Relaxed crystal structures

Hf2ZrGe2 (P4/mbm), relaxed in r2SCAN:
{"group": "P4/mbm", "cell": {"a": 7.164, "c": 3.701}, "sites": [["Hf", "4g", 0.1707, 0.6707, 0], ["Zr", "2b", 0, 0, 0.5], ["Ge", "4h", 0.3706, 0.8706, 0.5]]}

Hf2ZrCo2Si3 (Cmcm), relaxed in r2SCAN:
{"group": "Cmcm", "cell": {"a": 3.823, "b": 9.909, "c": 12.83}, "sites": [["Hf", "8f", 0, 0.0771, 0.1156], ["Zr", "4c", 0, 0.3665, 0.25], ["Co", "8f", 0, 0.2207, 0.5795], ["Si", "4c", 0, 0.666, 0.25], ["Si", "8f", 0, 0.3895, 0.0423]]}

HfZrN (P3m1), relaxed in r2SCAN:
{"group": "P3m1", "cell": {"a": 3.255, "c": 5.215}, "sites": [["Hf", "1a", 0, 0, 0], ["Zr", "1b", "1/3", "2/3", 0.4882], ["N", "1c", "2/3", "1/3", 0.2364]]}

HfZrN (Pmn21), relaxed in r2SCAN:
{"group": "Pmn2_1", "cell": {"a": 3.263, "b": 5.493, "c": 5.262}, "sites": [["Hf", "2a", 0, 0.5673, 0.293], ["Zr", "2a", 0, 0.9329, 0.7427], ["N", "2a", 0, 0.2565, 0.0149]]}

HfZr5N4 (C2/m), relaxed in r2SCAN:
{"group": "C2/m", "cell": {"a": 13.977, "b": 3.264, "c": 6.527, "beta": 103.65}, "sites": [["Hf", "2a", 0, 0, 0], ["Zr", "2c", 0, 0, 0.5], ["Zr", "4i", 0.3319, 0, 0.6782], ["Zr", "4i", 0.3339, 0, 0.1549], ["N", "4i", 0.1641, 0, 0.0813], ["N", "4i", 0.4978, 0, 0.7555]]}

ScHfZr4Ge4 (P4/m), relaxed in r2SCAN:
{"group": "P4/m", "cell": {"a": 7.174, "c": 3.773}, "sites": [["Sc", "1a", 0, 0, 0], ["Hf", "1c", 0.5, 0.5, 0], ["Zr", "4k", 0.1722, 0.3352, 0.5], ["Ge", "4j", 0.1303, 0.6317, 0]]}
